Relaxed point defects in GdV3O6 (Pnma)

Each is one defect in a periodic cell, named by the atoms that it adds and removes. Nearby atoms may have rearranged, and its site needn't be the most stable one. Unless it was free, the lattice is the bulk crystal's, which may come from another functional.

One interstitial He atom (Gd8HeO48V24), relaxed in r2SCAN with the lattice free:
81
Lattice="-0.0001 -8.6616 0.0043 -9.2803 -0.0001 -0.0015 -18.5624 0.0052 -10.8325" pbc="T T T"
O -22.14 -3.609 -10.612
O -22.164 -0.731 -10.633
O -22.053 -6.482 -10.4
O -19.249 -0.758 -10.053
O -19.441 -6.486 -9.985
O -19.264 -3.581 -10.043
V -23.966 -6.465 -9.678
V -23.962 -3.528 -9.707
V -23.966 -0.816 -9.7
V -17.961 -7.864 -9.617
V -17.96 -5.111 -9.621
V -17.962 -2.177 -9.538
O -16.604 -3.661 -9.17
O -16.613 -0.672 -9.177
Gd -20.943 -8.195 -9.136
Gd -20.939 -4.798 -9.1
O -16.654 -6.477 -8.919
O -23.363 -2.176 -8.534
O -23.421 -7.973 -8.402
O -23.408 -5.018 -8.398
O -18.765 -7.966 -7.808
O -18.777 -5.011 -7.804
O -18.739 -2.147 -7.684
O -21.294 -6.507 -7.283
He -16.304 -2.168 -7.178
Gd -16.293 -8.18 -7.106
Gd -16.299 -4.797 -7.07
O -21.239 -0.668 -7.062
O -21.249 -3.644 -7.049
V -13.304 -2.147 -6.682
V -13.316 -7.87 -6.582
V -13.317 -5.124 -6.586
V -19.325 -6.52 -6.53
V -19.326 -3.507 -6.513
V -19.323 -0.795 -6.508
O -14.801 -6.498 -6.218
O -14.591 -3.574 -6.155
O -14.606 -0.734 -6.164
O -17.411 -6.503 -5.808
O -17.528 -3.598 -5.574
O -17.504 -0.708 -5.596
O -10.339 -7.94 -5.194
O -10.315 -5.067 -5.216
O -10.422 -2.153 -4.987
O -13.213 -7.909 -4.617
O -13.227 -5.096 -4.626
O -13.032 -2.158 -4.57
V -8.515 -7.86 -4.285
V -8.512 -5.151 -4.279
V -8.511 -2.137 -4.263
V -14.511 -3.538 -4.199
V -14.513 -0.78 -4.202
V -14.524 -6.51 -4.104
O -6.596 -7.987 -3.73
O -6.586 -5.013 -3.74
Gd -11.532 -3.867 -3.722
Gd -11.537 -0.469 -3.687
O -6.538 -2.15 -3.513
O -9.118 -6.509 -3.116
O -9.056 -3.645 -2.99
O -9.068 -0.69 -2.986
O -4.427 -3.639 -2.39
O -4.414 -0.683 -2.387
O -4.473 -6.48 -2.257
O -11.179 -2.179 -1.869
Gd -6.897 -3.859 -1.691
Gd -6.892 -0.461 -1.654
O -11.225 -7.977 -1.633
O -11.235 -5.003 -1.643
V -9.884 -6.48 -1.268
V -9.876 -3.546 -1.177
V -9.874 -0.79 -1.181
V -3.869 -7.839 -1.093
V -3.872 -5.129 -1.087
V -3.867 -2.192 -1.113
O -8.577 -5.078 -0.756
O -8.396 -2.17 -0.812
O -8.591 -7.895 -0.746
O -5.781 -2.175 -0.393
O -5.67 -7.924 -0.159
O -5.693 -5.049 -0.181
